Relaxed structures: R32 Ni3Se2(10-11) on Im-3m W(110)

5 cells of Ni3Se2(10-11) on 12 of W(110), with [11-2-3] along [1-10]; the film is strained by +0.7% and −4.2% in the plane and +1.9% along its normal. The learned potential PET-MAD placed the film on the substrate, for up to three pairs of terminations. DFT then relaxed up to 6 Å on each side of the interface, with the rest of the substrate held and the rest of the film rigid, and the same atoms of each slab alone.

The interface (45 Ni, 30 Se and 72 W atoms), relaxed in r2SCAN+rVV10:
147
Lattice="-7.295 5.1584 0 -5.4713 -7.7376 0 0 0 38.4" pbc="T T F"
W -7.294 -6.445 7.203
W -4.559 -6.445 7.203
W -10.942 -3.866 7.203
W -8.206 -3.866 7.203
W -5.47 -3.866 7.203
W -2.735 -3.866 7.203
W -9.118 -1.287 7.203
W -6.382 -1.287 7.203
W -3.647 -1.287 7.203
W -0.911 -1.287 7.203
W -7.294 1.292 7.203
W -4.559 1.292 7.203
W -5.47 -7.736 9.354
W -9.118 -5.157 9.354
W -6.382 -5.157 9.354
W -3.646 -5.157 9.354
W -10.03 -2.578 9.354
W -7.294 -2.578 9.354
W -4.558 -2.578 9.354
W -1.823 -2.578 9.354
W -8.206 0.001 9.354
W -5.47 0.001 9.354
W -2.734 0.001 9.354
W -6.382 2.58 9.354
W -4.559 -6.448 11.582
W -8.207 -3.869 11.582
W -5.471 -3.869 11.582
W -2.736 -3.869 11.582
W -9.119 -1.29 11.582
W -6.383 -1.29 11.582
W -3.648 -1.29 11.582
W -0.912 -1.29 11.582
W -7.295 1.29 11.582
W -4.559 1.29 11.582
W -1.824 1.29 11.582
W -5.471 3.869 11.582
W -5.473 -7.728 13.825
W -9.121 -5.155 13.816
W -6.386 -5.158 13.82
W -3.648 -5.157 13.818
W -10.037 -2.578 13.826
W -7.301 -2.578 13.818
W -4.56 -2.58 13.806
W -1.825 -2.576 13.813
W -8.213 0.003 13.813
W -5.474 0.005 13.814
W -2.739 0.004 13.821
W -6.384 2.58 13.825
W -8.221 -3.871 16.05
W -5.467 -3.877 16.05
W -6.396 -1.281 16.003
W -3.662 -1.3 16.029
W -0.905 -1.275 16.042
W -10.025 1.294 16.037
W -7.298 1.299 16.05
W -4.561 -6.444 16.061
W -9.126 -1.279 16.053
W -4.561 1.298 16.069
W -1.847 1.302 16.058
W -5.475 3.866 16.065
W -7.316 -2.567 18.166
W -4.547 -2.565 18.199
W -1.85 -2.529 18.225
W -5.484 -0.001 18.218
W -2.781 -0.041 18.235
W -0.022 -0.003 18.212
W -6.369 -5.155 18.306
W -9.098 -5.115 18.316
W -10.097 -2.57 18.3
W -10.872 0.005 18.282
W -8.198 0.016 18.263
W -6.362 2.532 18.306
Ni -4.433 1.015 20.183
Ni -3.105 -3.311 20.322
Se -6.051 -1.717 20.254
Ni -8.572 -1.45 20.276
Se -2.071 1.206 20.332
Ni -7.337 -3.78 20.426
Se -7.866 2.246 20.414
Ni -6.565 4.182 20.382
Se -4.704 -5.022 20.48
Se -9.68 -3.558 20.585
Ni -1.903 -1.06 20.644
Ni -6.783 0.316 20.798
Ni -10.824 -1.653 21.36
Ni -8.782 -5.265 21.818
Ni -5.208 -3.216 21.752
Se -3.353 -2.116 22.498
Ni -7.085 -1.811 22.517
Se -9.017 -0.6 22.477
Ni -3.316 0.145 22.485
Se -5.279 1.343 22.491
Ni -8.804 1.683 22.479
Se -7.177 5.033 22.541
Ni -5.296 3.72 22.622
Ni -5.262 -5.559 22.673
Se -7.097 -4.106 22.86
Se -9.741 -3.451 24.643
Se -6.069 -1.367 24.617
Se -2.416 0.654 24.623
Se -7.865 2.214 24.61
Se -4.188 -4.986 24.664
Ni -2.887 -3.017 24.676
Ni -8.416 -1.479 24.662
Ni -4.734 0.555 24.694
Ni -6.597 4.181 24.706
Ni -6.528 -5.155 24.799
Ni -8.846 -5.28 25.764
Ni -5.199 -3.217 25.764
Ni -10.67 -1.669 25.764
Ni -1.551 -1.153 25.764
Ni -7.022 0.394 25.764
Ni -5.186 -5.496 26.823
Se -7.099 -4.198 26.846
Ni -10.657 -3.949 26.823
Se -12.57 -2.651 26.846
Se -3.451 -2.135 26.846
Ni -7.009 -1.885 26.823
Se -8.922 -0.587 26.846
Ni -3.362 0.178 26.823
Se -5.275 1.476 26.846
Ni -8.833 1.726 26.823
Ni -6.584 -5.076 28.934
Se -4.192 -5.035 28.891
Se -9.663 -3.488 28.891
Ni -2.937 -3.012 28.934
Ni -8.408 -1.465 28.934
Se -6.016 -1.424 28.891
Ni -4.761 0.599 28.934
Se -2.368 0.639 28.891
Se -7.84 2.187 28.891
Ni -6.584 4.209 28.934
Ni -8.807 -5.336 30.048
Ni -5.159 -3.272 30.048
Ni -10.631 -1.725 30.048
Ni -1.512 -1.209 30.048
Ni -6.983 0.339 30.048
Ni -5.231 -5.657 30.9
Ni -7.055 -2.046 30.9
Ni -3.408 0.017 30.9
Ni -8.879 1.564 30.9
Ni -5.231 3.628 30.9
Se -7.024 -4.299 31.217
Se -12.495 -2.752 31.217
Se -3.376 -2.236 31.217
Se -8.848 -0.688 31.217
Se -5.2 1.375 31.217

The strained slab of R32 Ni3Se2(10-11) alone (45 Ni and 30 Se atoms), relaxed in r2SCAN+rVV10:
75
Lattice="-7.295 5.1584 0 -5.4713 -7.7376 0 0 0 24" pbc="T T F"
Se -4.402 -5.002 6.559
Se -9.874 -3.455 6.558
Se -6.226 -1.391 6.558
Se -2.578 0.672 6.558
Se -8.05 2.22 6.558
Ni -6.676 -5.219 6.849
Ni -3.028 -3.156 6.849
Ni -8.499 -1.609 6.849
Ni -4.852 0.455 6.849
Ni -6.675 4.065 6.849
Ni -8.967 -5.261 7.732
Ni -5.32 -3.197 7.732
Ni -10.791 -1.651 7.732
Ni -1.672 -1.134 7.732
Ni -7.143 0.413 7.732
Ni -5.241 -5.463 8.831
Ni -10.713 -3.916 8.832
Ni -7.065 -1.853 8.832
Ni -3.418 0.211 8.832
Ni -8.889 1.759 8.831
Se -7.191 -4.174 8.87
Se -12.662 -2.627 8.869
Se -3.543 -2.111 8.869
Se -9.014 -0.563 8.869
Se -5.367 1.5 8.869
Se -4.277 -4.97 10.9
Se -9.749 -3.423 10.9
Se -6.101 -1.359 10.9
Se -2.454 0.704 10.9
Se -7.925 2.252 10.9
Ni -6.606 -5.079 10.963
Ni -2.958 -3.015 10.962
Ni -8.43 -1.467 10.962
Ni -4.782 0.596 10.963
Ni -6.606 4.207 10.962
Ni -8.896 -5.251 12.023
Ni -5.249 -3.188 12.023
Ni -10.72 -1.64 12.023
Ni -1.602 -1.125 12.023
Ni -7.073 0.423 12.023
Ni -5.236 -5.468 13.082
Se -7.149 -4.169 13.104
Ni -10.707 -3.92 13.082
Se -12.62 -2.622 13.104
Se -3.502 -2.106 13.104
Ni -7.06 -1.857 13.082
Se -8.973 -0.559 13.104
Ni -3.412 0.207 13.082
Se -5.325 1.505 13.104
Ni -8.883 1.754 13.082
Se -4.242 -5.007 15.15
Se -9.714 -3.459 15.15
Se -6.066 -1.396 15.15
Se -2.419 0.668 15.15
Se -7.89 2.215 15.15
Ni -6.635 -5.047 15.193
Ni -2.987 -2.984 15.193
Ni -8.458 -1.436 15.193
Ni -4.811 0.627 15.193
Ni -6.635 4.238 15.193
Ni -8.857 -5.307 16.307
Ni -5.21 -3.244 16.307
Ni -10.681 -1.696 16.307
Ni -1.562 -1.18 16.307
Ni -7.034 0.367 16.307
Ni -5.282 -5.629 17.159
Ni -7.105 -2.018 17.159
Ni -3.458 0.045 17.159
Ni -8.929 1.593 17.159
Ni -5.282 3.656 17.159
Se -7.074 -4.271 17.476
Se -12.546 -2.723 17.476
Se -3.427 -2.207 17.476
Se -8.898 -0.66 17.476
Se -5.25 1.404 17.476
